Relaxed structures from a DFT study of these cases:
- an N dangling bond (backed by two Si) with added H near the interface of SiO2 on Si3N4
- an N dangling bond (backed by two Si) near the interface of SiO2 on Si3N4

They can include metastable forms and reference structures, such as a clean host or a free molecule. Learned potentials proposed many of the starting structures, and made any amorphous part.

A periodic cell (H10N81O75Si97, charge -1), relaxed in r2SCAN:
263
Lattice="11.3 0 0 0 11.3 0 0.0291 0.0511 25.4063" pbc="T T T"
O 6.301 10.149 0.137
Si 6.87 8.629 0.245
N 1.794 6.473 0.334
Si 3.217 9.734 0.307
O 10.5 10.595 0.316
O 8.998 5.913 0.356
N 10.717 7.866 0.417
Si 9.62 2.268 0.698
O 5.001 5.92 0.778
N 4.187 8.367 0.809
O 11.087 2.944 0.913
N 1.673 9.275 0.863
Si 1.153 2.014 1.052
Si 6.135 4.798 1.086
N 3.78 11.152 1.082
N 8.306 3.121 1.318
Si 3.478 3.831 1.321
Si 5.515 10.924 1.286
Si 10.008 6.617 1.415
N 6.273 1.05 1.62
O 2.563 2.533 1.654
N 5.088 3.515 1.717
N 9.255 0.873 1.818
N 6.628 7.968 1.824
Si 10.615 11.134 1.885
N 11.201 5.496 1.983
Si 1.518 6.129 1.959
Si 7.777 1.617 2.094
N 0.676 0.883 2.211
N 2.714 4.962 2.328
N 7.107 5.291 2.431
Si 5.034 8.42 2.375
Si 1.305 9.19 2.568
Si 5.518 2.166 2.73
N 10.981 9.769 2.843
N 5.206 10.061 2.797
Si 8.044 3.914 2.853
N 9.149 7.125 2.889
Si 3.754 11.025 2.884
Si 7.398 6.93 2.962
H 10.269 9.053 2.953
N 1.492 7.544 3.06
N 7.066 2.559 3.424
Si 10.977 4.621 3.47
H 3.591 6.928 3.473
N 2.382 10.185 3.505
N 4.303 1.269 3.629
N 0.885 3.424 3.727
N 4.399 7.492 3.683
Si 0.704 1.7 3.832
N 9.504 3.844 3.763
Si 2.383 4.245 3.85
H 9.756 1.959 4.165
N 10.456 1.278 4.434
Si 9.655 6.705 4.539
N 11.164 6.018 4.587
N 6.814 7.415 4.578
N 2.421 5.672 4.729
Si 1.329 6.911 4.72
N 1.958 1.139 4.901
N 3.439 3.524 4.986
N 8.39 5.554 5.044
Si 3.521 1.862 5.107
Si 1.884 10.714 5.096
H 7.44 2.469 5.208
Si 5.237 7.214 5.157
Si 9.086 4.075 5.548
N 0.317 10.409 5.665
Si 10.266 0.312 5.774
N 9.258 7.773 5.842
Si 7.782 6.835 5.908
N 8.09 2.712 5.961
Si 3.31 4.988 5.96
N 4.871 5.665 6.013
N 1.838 7.695 6.209
N 3.062 10.138 6.237
N 8.911 10.672 6.27
H 5.546 10.671 6.404
N 5.049 8.275 6.559
N 4.17 1.529 6.683
N 10.136 4.491 6.703
Si 3.336 8.514 6.798
Si 9.284 9.071 6.892
Si 4.278 11.125 6.963
N 10.719 0.844 7.31
N 2.307 5.161 7.38
Si 5.798 5.266 7.426
N 6.999 6.556 7.389
Si 0.345 10.639 7.375
Si 7.492 2.498 7.546
N 6.062 3.54 7.644
Si 1.805 6.77 7.731
Si 7.982 10.897 7.75
Si 6.324 8.132 7.848
N 7.69 9.161 7.755
N 6.796 0.866 7.918
N 10.755 9.28 7.952
Si 4.676 2.552 8.085
N 1.615 0.21 8.151
Si 10.22 3.87 8.183
N 0.567 3.159 8.252
N 3.145 7.679 8.324
Si 0.51 1.507 8.399
N 8.92 2.721 8.535
Si 1.939 4.046 8.616
N 4.214 10.841 8.694
N 4.909 5.542 8.848
N 3.258 3.077 8.881
N 0.576 6.935 8.952
Si 5.666 0.372 9.23
N 8.878 11.172 9.197
Si 0.231 8.589 9.297
Si 4.285 7.01 9.431
Si 2.588 10.963 9.428
N 5.604 8.147 9.463
Si 9.397 1.482 9.597
N 10.194 4.856 9.624
H 5.294 4.992 9.609
N 5.099 1.858 9.713
N 1.689 9.541 9.872
N 11.082 1.274 9.978
N 1.704 4.816 10.166
Si 0.228 5.718 10.204
H 9.492 4.576 10.295
N 6.462 10.649 10.307
Si 3.565 2.29 10.412
N 2.416 0.982 10.68
Si 8.052 11.179 10.678
Si 5.857 9.139 10.837
N 10.895 8.676 10.894
N 8.431 1.577 11.005
N 3.856 6.494 11.034
H 8.78 7.039 11.067
Si 2.919 5.016 11.343
Si 0.651 0.859 11.366
Si 1.163 9.208 11.465
N 3.673 3.473 11.713
Si 9.969 7.528 11.771
N 11.163 6.24 11.854
O 7.024 8.736 11.938
N 4.457 9.181 11.915
N 8.702 10.744 12.239
Si 3.755 7.64 12.311
N 0.937 10.672 12.284
N 2.028 8.013 12.413
Si 9.081 1.157 12.504
N 10.78 1.591 12.608
O 2.236 5.411 12.784
O 5.621 4.744 12.928
Si 1.148 6.605 12.937
Si 7.427 9.937 13.001
N 6.08 11.068 13.046
Si 4.537 3.542 13.245
N 9.625 8.163 13.331
Si 4.6 10.251 13.314
H 10.183 8.992 13.511
O 3.253 11.135 13.54
O 5.422 2.254 13.607
O 8.053 1.618 13.707
N 4.659 7.055 13.753
Si 1.69 10.745 13.805
Si 6.015 5.969 13.909
O 7.467 6.755 13.907
Si 6.51 1.145 13.97
Si 0.122 1.89 14.134
O 1.222 3.067 14.17
O 0.838 6.866 14.525
Si 8.423 7.952 14.525
O 0.904 0.56 14.643
O 3.618 3.753 14.62
O 1.514 9.424 14.693
N 7.567 9.446 14.655
N 4.84 9.551 14.904
O 10.286 2.228 15.215
Si 4.517 7.92 15.242
O 6.198 5.164 15.322
Si 2.262 3.289 15.405
O 6.382 0.533 15.488
Si 1.53 8.011 15.459
Si 6.281 10.19 15.634
O 3.052 7.622 15.839
O 9.122 7.779 15.974
O 2.441 1.871 16.237
O 5.636 7.407 16.333
O 1.525 4.352 16.447
Si 6.335 5.976 16.709
Si 10.256 2.006 16.807
O 10.5 5.782 16.82
O 0.818 8.226 16.888
O 8.76 1.557 17.149
Si 9.309 6.791 17.235
O 6.163 9.953 17.248
O 0.093 0.965 17.267
O 7.829 6.102 17.336
Si 1.701 0.895 17.359
Si 0.219 4.667 17.402
O 1.976 10.57 17.474
O 10.594 3.365 17.585
O 5.476 5.138 17.751
Si 1.221 9.251 18.093
O 4.694 2.793 18.362
Si 7.984 1.789 18.537
O 7.287 3.254 18.586
Si 5.843 10.769 18.617
O 6.844 0.704 18.701
O 2.27 1.572 18.724
Si 5.809 3.913 18.733
O 9.682 7.502 18.66
O 11.097 9.708 18.727
O 4.387 0.162 18.755
O 0.614 5.13 18.888
Si 3.836 1.646 19.123
O 2.098 8.404 19.193
Si 9.989 8.844 19.541
O 9.066 1.491 19.692
O 8.568 9.574 19.765
O 6.042 9.842 19.938
O 5.742 4.615 20.181
O 3.838 6.558 20.199
Si 0.748 4.979 20.492
Si 2.512 7.473 20.479
O 3.936 2.116 20.664
O 1.851 3.813 20.702
O 1.321 6.445 20.936
Si 7.382 9.841 20.856
O 10.618 8.743 21.046
Si 4.841 5.613 21.082
Si 8.984 0.991 21.231
O 10.661 4.546 21.272
Si 3.137 3.244 21.504
O 7.679 11.328 21.486
O 10.255 0.063 21.591
O 2.897 8.458 21.716
O 8.966 2.413 22.013
O 3.993 4.544 21.966
O 5.794 6.544 21.968
O 7.283 8.71 22.009
Si 10.851 9.959 22.132
O 1.131 10.264 22.353
Si 10.048 3.553 22.45
O 2.658 2.452 22.801
Si 6.813 7.404 22.88
O 11.288 2.674 22.976
Si 2.197 9.206 22.962
O 8.091 6.48 23.267
O 10.135 9.469 23.488
Si 1.405 2.93 23.677
O 9.337 4.333 23.68
O 1.45 4.614 23.73
O 1.276 8.146 23.779
O 3.674 6.546 23.994
O 3.229 9.83 24.055
Si 8.332 5.362 24.436
N 6.108 7.791 24.388
Si 2.535 5.504 24.573
H 9.502 1.848 24.728
O 1.501 1.865 24.893
O 6.92 4.758 25.009
Si 4.7 7.167 25.132
Si 9.961 9.272 25.085
O 3.349 4.235 25.174
O 8.438 8.889 25.325
Si 1.072 7.992 25.377

A periodic cell (H10N81O75Si97, charge +1), relaxed in r2SCAN:
263
Lattice="11.3 0 0 0 11.3 0 0.0291 0.0511 25.4063" pbc="T T T"
O 6.344 10.095 0.179
N 1.84 6.466 0.332
Si 6.912 8.576 0.285
Si 3.243 9.703 0.317
O 10.53 10.57 0.317
O 9.015 5.882 0.401
N 10.746 7.849 0.451
Si 9.667 2.212 0.661
O 5.002 5.912 0.807
N 4.226 8.343 0.85
N 1.695 9.26 0.874
O 11.09 2.942 0.952
Si 1.158 2.009 1.079
Si 6.121 4.775 1.052
N 3.798 11.116 1.106
N 8.307 3.033 1.207
Si 3.492 3.8 1.315
Si 5.523 10.868 1.295
Si 10.055 6.586 1.421
N 6.266 1.006 1.6
O 2.564 2.519 1.694
N 5.104 3.482 1.708
N 9.29 0.839 1.872
N 6.693 7.933 1.902
Si 10.65 11.09 1.87
Si 7.778 1.55 2.023
N 11.268 5.508 1.991
Si 1.593 6.135 1.952
N 0.649 0.899 2.274
N 2.76 4.947 2.329
N 7.131 5.228 2.388
Si 5.083 8.383 2.409
Si 1.345 9.18 2.572
Si 5.536 2.133 2.711
Si 8.054 3.846 2.699
N 5.231 10.028 2.83
H 10.301 9.025 2.927
N 11.007 9.752 2.866
Si 3.783 10.998 2.901
Si 7.449 6.824 2.977
N 9.193 6.996 2.992
N 1.568 7.542 3.056
N 7.119 2.518 3.363
Si 11.023 4.665 3.457
H 3.834 6.753 3.531
N 2.394 10.189 3.52
N 4.328 1.252 3.64
N 9.485 3.923 3.64
N 4.564 7.424 3.747
H 9.749 1.415 3.769
N 0.902 3.464 3.766
Si 0.711 1.749 3.869
Si 2.432 4.255 3.853
N 10.388 1.524 4.561
N 11.27 6.022 4.627
Si 9.785 6.726 4.63
N 2.527 5.69 4.716
Si 1.444 6.93 4.705
N 7.012 6.916 4.7
N 1.954 1.159 4.917
N 3.461 3.518 5.001
Si 3.538 1.857 5.107
Si 1.893 10.724 5.1
H 7.358 2.164 5.194
Si 5.374 7.08 5.228
Si 9.167 3.506 5.293
N 8.869 5.253 5.708
N 0.307 10.452 5.651
Si 10.241 0.324 5.777
N 8.012 2.448 5.926
N 9.303 7.716 5.947
Si 3.337 4.977 5.983
N 4.901 5.618 6.106
Si 7.949 6.626 6.135
N 1.905 7.73 6.177
N 3.089 10.149 6.232
N 8.894 10.665 6.258
N 9.967 4.477 6.457
N 5.161 8.248 6.529
H 5.552 10.652 6.456
N 4.181 1.528 6.679
Si 3.424 8.519 6.757
Si 9.299 9.091 6.924
Si 4.282 11.135 6.987
N 10.693 0.895 7.28
N 2.295 5.203 7.359
Si 0.346 10.699 7.37
Si 7.422 2.447 7.544
Si 5.795 5.233 7.531
N 7.031 6.505 7.532
N 6.045 3.514 7.652
Si 1.85 6.831 7.711
N 7.731 9.156 7.798
Si 7.973 10.902 7.772
N 6.765 0.853 7.942
Si 6.366 8.126 7.894
N 10.765 9.336 7.936
N 1.595 0.3 8.135
Si 4.615 2.553 8.086
N 0.451 3.277 8.07
Si 10.129 3.956 8.122
N 3.211 7.704 8.288
Si 0.473 1.599 8.354
N 8.886 2.787 8.458
Si 1.875 4.094 8.573
N 4.183 10.866 8.711
N 3.156 3.063 8.836
N 4.886 5.516 8.924
N 0.607 7.001 8.907
N 8.889 11.239 9.185
Si 5.625 0.394 9.262
Si 0.241 8.646 9.282
Si 2.555 11.022 9.428
N 10.118 5.025 9.457
Si 4.29 7.026 9.454
N 5.62 8.152 9.482
Si 9.379 1.561 9.584
N 5.037 1.891 9.704
H 5.251 4.991 9.713
N 1.673 9.591 9.845
N 11.078 1.425 9.943
N 1.618 4.817 10.129
H 9.315 4.897 10.059
Si 0.193 5.797 10.149
N 6.46 10.674 10.295
Si 3.504 2.331 10.41
N 2.372 1.025 10.676
Si 8.042 11.235 10.672
N 10.87 8.728 10.854
Si 5.851 9.166 10.858
N 8.407 1.647 10.973
N 3.781 6.528 11.023
H 8.739 7.118 11.004
Si 2.845 5.048 11.325
Si 0.611 0.929 11.36
Si 1.133 9.261 11.45
N 3.617 3.521 11.685
Si 9.921 7.593 11.733
N 11.108 6.291 11.787
O 7.03 8.784 11.938
N 4.439 9.204 11.903
N 8.679 10.819 12.229
Si 3.713 7.675 12.312
N 0.893 10.727 12.252
N 1.981 8.054 12.384
Si 9.043 1.236 12.495
N 10.748 1.659 12.584
O 2.148 5.439 12.749
O 5.573 4.782 12.904
Si 1.084 6.651 12.91
Si 7.417 9.99 13.007
N 6.055 11.104 13.026
Si 4.49 3.584 13.235
N 9.582 8.206 13.295
Si 4.58 10.277 13.315
H 10.175 9.002 13.513
O 3.219 11.142 13.508
O 5.36 2.279 13.567
O 7.996 1.693 13.672
N 4.613 7.085 13.739
Si 1.651 10.78 13.783
Si 5.976 6.001 13.898
O 7.423 6.798 13.883
Si 6.463 1.189 13.956
Si 0.083 1.935 14.13
O 1.167 3.122 14.183
O 0.776 6.912 14.492
Si 8.392 7.981 14.511
O 0.88 0.607 14.607
O 3.569 3.795 14.595
O 1.443 9.458 14.659
N 7.555 9.488 14.651
N 4.826 9.579 14.896
O 10.226 2.216 15.201
Si 4.48 7.951 15.237
O 6.164 5.193 15.304
Si 2.227 3.321 15.412
Si 1.476 8.05 15.44
O 6.352 0.57 15.469
Si 6.264 10.226 15.636
O 3.001 7.665 15.8
O 9.12 7.791 15.939
O 2.421 1.894 16.219
O 5.588 7.422 16.326
O 1.508 4.381 16.461
Si 6.307 5.996 16.7
Si 10.229 2.007 16.8
O 10.487 5.807 16.826
O 0.784 8.259 16.877
O 0.086 0.983 17.247
O 8.747 1.538 17.169
Si 9.291 6.817 17.219
O 6.155 9.984 17.246
O 7.806 6.142 17.309
Si 1.693 0.914 17.352
Si 0.191 4.68 17.408
O 1.968 10.588 17.464
O 10.56 3.378 17.556
O 5.472 5.142 17.747
Si 1.214 9.27 18.089
O 4.695 2.796 18.367
Si 7.976 1.792 18.557
O 7.288 3.262 18.591
O 9.662 7.535 18.642
Si 5.834 10.777 18.631
O 6.833 0.711 18.737
O 2.267 1.59 18.713
Si 5.809 3.918 18.732
O 11.098 9.73 18.741
O 4.375 0.162 18.766
O 0.58 5.112 18.905
Si 3.831 1.651 19.122
O 2.091 8.403 19.181
Si 9.987 8.86 19.54
O 9.056 1.5 19.72
O 8.57 9.588 19.793
O 6.037 9.836 19.945
O 5.738 4.619 20.183
O 3.849 6.572 20.217
Si 0.739 4.976 20.504
Si 2.509 7.475 20.467
O 3.925 2.115 20.668
O 1.835 3.806 20.734
O 1.325 6.442 20.936
Si 7.373 9.843 20.87
O 10.627 8.746 21.047
Si 4.843 5.612 21.09
Si 8.969 0.988 21.251
O 10.66 4.546 21.309
Si 3.135 3.241 21.511
O 7.666 11.325 21.515
O 10.242 0.062 21.627
O 2.884 8.463 21.713
O 3.986 4.547 21.977
O 5.808 6.517 22.004
O 7.277 8.707 22.031
O 8.962 2.404 22.051
Si 10.848 9.954 22.134
O 1.123 10.268 22.399
Si 10.053 3.539 22.465
O 2.672 2.447 22.822
Si 6.834 7.39 22.887
O 11.288 2.655 23.007
Si 2.199 9.199 22.962
O 8.128 6.484 23.294
O 10.133 9.435 23.495
Si 1.412 2.91 23.684
O 9.36 4.305 23.729
O 1.452 4.596 23.761
O 1.28 8.134 23.788
O 3.705 6.532 24.001
O 3.249 9.785 24.074
Si 8.356 5.352 24.444
N 6.15 7.751 24.429
Si 2.563 5.483 24.56
H 9.617 1.702 24.724
O 1.502 1.855 24.927
O 6.93 4.759 25.005
Si 4.721 7.152 25.14
Si 9.985 9.24 25.08
O 3.377 4.214 25.176
Si 1.1 7.975 25.378
O 8.48 8.854 25.398

A periodic cell (H10N81O75Si97, net moment 1 μB), relaxed in r2SCAN:
263
Lattice="11.3 0 0 0 11.3 0 0.0291 0.0511 25.4063" pbc="T T T"
O 6.314 10.131 0.138
Si 6.885 8.613 0.246
N 1.81 6.463 0.33
Si 3.225 9.722 0.303
O 10.521 10.579 0.311
O 9.002 5.9 0.379
N 10.728 7.854 0.431
Si 9.646 2.239 0.669
O 5.005 5.922 0.797
N 4.201 8.359 0.815
O 11.096 2.936 0.915
N 1.683 9.263 0.864
Si 1.166 2.006 1.045
Si 6.132 4.794 1.086
N 3.785 11.138 1.086
N 8.317 3.086 1.27
Si 3.489 3.819 1.317
Si 5.517 10.904 1.277
Si 10.025 6.603 1.421
N 6.272 1.034 1.601
O 2.569 2.525 1.661
N 5.099 3.506 1.722
N 9.274 0.855 1.817
N 6.649 7.957 1.838
Si 10.636 11.114 1.873
N 11.224 5.495 1.989
Si 1.545 6.125 1.953
Si 7.784 1.583 2.053
N 0.683 0.879 2.211
N 2.732 4.953 2.327
N 7.123 5.266 2.437
Si 5.047 8.408 2.375
Si 1.322 9.182 2.565
Si 5.531 2.149 2.72
Si 8.056 3.875 2.784
N 10.997 9.76 2.848
N 5.219 10.049 2.799
N 9.163 7.069 2.933
Si 3.768 11.012 2.884
Si 7.415 6.908 2.954
H 10.285 9.044 2.951
N 1.518 7.538 3.056
N 7.096 2.531 3.397
Si 11 4.631 3.465
H 3.657 6.877 3.482
N 2.393 10.178 3.508
N 4.318 1.259 3.631
N 0.893 3.428 3.736
N 9.501 3.858 3.726
N 4.442 7.474 3.695
Si 0.716 1.7 3.823
Si 2.401 4.242 3.847
H 9.707 1.764 3.999
N 10.471 1.288 4.447
N 11.201 6.018 4.606
Si 9.7 6.71 4.583
N 6.869 7.284 4.605
N 2.454 5.672 4.723
Si 1.37 6.915 4.711
N 1.962 1.139 4.899
N 3.45 3.518 4.989
Si 3.53 1.856 5.102
Si 1.894 10.711 5.093
H 7.429 2.388 5.196
Si 5.268 7.179 5.171
N 8.537 5.508 5.273
Si 9.096 3.922 5.454
N 0.327 10.408 5.669
Si 10.274 0.304 5.771
N 9.276 7.786 5.868
N 8.078 2.642 5.95
Si 3.322 4.98 5.962
N 4.883 5.653 6.037
Si 7.821 6.823 5.981
N 1.866 7.704 6.196
N 3.076 10.143 6.237
N 8.91 10.681 6.273
H 5.555 10.67 6.425
N 5.083 8.271 6.547
N 10.262 4.316 6.59
N 4.178 1.53 6.682
Si 3.366 8.519 6.784
Si 9.296 9.091 6.909
Si 4.284 11.129 6.971
N 10.726 0.856 7.299
N 2.302 5.172 7.37
N 7.007 6.555 7.438
Si 0.36 10.65 7.374
Si 7.468 2.481 7.547
Si 5.799 5.265 7.455
N 6.063 3.537 7.643
Si 1.826 6.792 7.721
N 7.701 9.167 7.768
Si 7.982 10.904 7.759
N 6.792 0.869 7.925
Si 6.33 8.142 7.868
N 10.761 9.302 7.956
Si 4.662 2.552 8.084
N 1.621 0.229 8.152
N 0.541 3.182 8.218
Si 10.214 3.861 8.203
N 3.17 7.688 8.312
Si 0.507 1.513 8.396
N 8.912 2.743 8.519
Si 1.935 4.067 8.608
N 4.212 10.849 8.701
N 3.233 3.073 8.87
N 4.903 5.535 8.87
N 0.593 6.961 8.935
Si 5.657 0.38 9.243
N 8.882 11.195 9.197
Si 0.242 8.612 9.298
Si 4.288 7.016 9.442
Si 2.589 10.977 9.437
N 10.173 4.927 9.547
N 5.606 8.153 9.473
Si 9.393 1.501 9.605
H 5.279 4.989 9.638
N 5.087 1.871 9.71
N 1.693 9.554 9.87
N 11.085 1.317 9.974
N 1.675 4.815 10.155
H 9.382 4.778 10.158
Si 0.227 5.756 10.185
N 6.464 10.658 10.304
Si 3.553 2.302 10.416
N 2.408 0.995 10.681
Si 8.05 11.195 10.684
Si 5.854 9.15 10.849
N 10.893 8.694 10.885
N 8.426 1.598 11.002
N 3.832 6.502 11.031
H 8.772 7.069 11.04
Si 2.898 5.024 11.343
Si 0.643 0.878 11.376
Si 1.161 9.223 11.467
N 3.657 3.487 11.706
N 11.145 6.257 11.827
Si 9.956 7.553 11.761
O 7.028 8.752 11.938
N 4.45 9.189 11.914
N 8.697 10.766 12.24
Si 3.745 7.649 12.315
N 0.93 10.688 12.279
N 2.016 8.02 12.405
Si 9.072 1.179 12.509
N 10.773 1.609 12.605
O 2.204 5.414 12.774
O 5.607 4.754 12.919
Si 1.127 6.617 12.931
Si 7.425 9.951 13.008
N 6.074 11.077 13.041
Si 4.525 3.554 13.247
N 9.612 8.175 13.32
Si 4.595 10.258 13.321
H 10.185 8.99 13.519
O 3.245 11.139 13.535
O 5.406 2.259 13.594
O 8.037 1.638 13.702
N 4.647 7.062 13.748
Si 1.682 10.754 13.806
Si 6.006 5.976 13.905
O 7.455 6.767 13.893
Si 6.496 1.155 13.971
Si 0.113 1.902 14.139
O 1.211 3.078 14.174
O 0.815 6.878 14.514
Si 8.413 7.956 14.523
O 0.894 0.569 14.637
O 3.605 3.765 14.614
O 1.497 9.428 14.682
N 7.564 9.455 14.656
N 4.837 9.555 14.904
O 10.269 2.226 15.214
Si 4.506 7.925 15.242
O 6.192 5.17 15.314
Si 2.253 3.295 15.411
O 6.372 0.539 15.485
Si 1.514 8.018 15.456
Si 6.277 10.196 15.64
O 3.036 7.626 15.825
O 9.124 7.776 15.962
O 2.437 1.873 16.231
O 5.624 7.407 16.329
O 1.52 4.356 16.452
Si 6.329 5.977 16.706
Si 10.248 2.003 16.809
O 10.497 5.785 16.821
O 0.808 8.232 16.885
O 8.757 1.545 17.156
Si 9.305 6.794 17.231
O 0.093 0.968 17.261
O 7.823 6.11 17.327
O 6.162 9.955 17.251
Si 1.7 0.896 17.358
Si 0.21 4.668 17.407
O 1.974 10.572 17.469
O 10.583 3.365 17.581
O 5.474 5.134 17.746
Si 1.219 9.254 18.093
O 4.696 2.788 18.355
Si 7.981 1.786 18.544
O 7.288 3.252 18.584
Si 5.841 10.766 18.625
O 6.841 0.701 18.713
O 2.271 1.574 18.721
Si 5.809 3.908 18.728
O 9.676 7.509 18.653
O 11.097 9.713 18.73
O 4.383 0.156 18.757
O 0.602 5.125 18.894
Si 3.837 1.643 19.118
O 2.097 8.401 19.189
Si 9.988 8.847 19.539
O 9.063 1.492 19.703
O 8.569 9.577 19.772
O 6.04 9.835 19.944
O 5.74 4.61 20.177
O 3.845 6.562 20.202
Si 0.746 4.977 20.497
Si 2.514 7.471 20.473
O 3.94 2.117 20.659
O 1.847 3.809 20.709
O 1.326 6.441 20.937
Si 7.381 9.838 20.861
O 10.621 8.74 21.044
Si 4.844 5.609 21.08
Si 8.978 0.988 21.239
O 10.662 4.546 21.288
Si 3.14 3.242 21.498
O 7.675 11.323 21.497
O 10.25 0.06 21.606
O 2.895 8.457 21.714
O 8.964 2.408 22.027
O 3.991 4.545 21.966
O 5.805 6.528 21.976
O 7.287 8.704 22.016
Si 10.849 9.953 22.131
O 1.127 10.261 22.366
Si 10.05 3.547 22.456
O 2.667 2.445 22.797
Si 6.824 7.393 22.877
O 11.289 2.665 22.984
Si 2.197 9.2 22.958
O 8.106 6.476 23.28
O 10.135 9.447 23.488
Si 1.413 2.918 23.668
O 9.346 4.318 23.703
O 1.458 4.601 23.737
O 1.28 8.138 23.781
O 3.69 6.536 23.995
O 3.235 9.816 24.056
Si 8.342 5.355 24.443
N 6.124 7.773 24.396
Si 2.55 5.491 24.565
H 9.546 1.793 24.709
O 1.514 1.855 24.891
O 6.926 4.761 25.021
Si 4.711 7.159 25.131
Si 9.973 9.256 25.08
O 3.37 4.227 25.173
Si 1.083 7.98 25.375
O 8.455 8.878 25.353
